Relaxed structures: Fm-3m TaC(100) on I4/mmm WSi2(001)

1 cell of TaC(100) on 1 of WSi2(001), with [01-1] along [100]; the film is strained by +1.7% and +1.7% in the plane and −0.2% along its normal. The learned potential PET-MAD placed the film on the substrate, for up to three pairs of terminations. DFT then relaxed up to 6 Å on each side of the interface, with the rest of the substrate held and the rest of the film rigid, and the same atoms of each slab alone.

The strained slab of Fm-3m TaC(100) alone (6 C and 6 Ta atoms), relaxed in r2SCAN+rVV10:
12
Lattice="3.2036 0 0 0 3.2036 0 0 0 25.6" pbc="T T F"
C 1.595 1.592 7.222
Ta 3.197 3.194 7.416
Ta 1.595 1.592 9.535
C 3.197 3.194 9.47
C 1.596 1.596 11.712
Ta 3.198 3.197 11.665
Ta 1.596 1.592 13.905
C 3.197 3.194 13.905
C 1.597 1.592 16.142
Ta 3.199 3.193 16.069
Ta 1.6 1.595 18.192
C 3.202 3.195 18.403
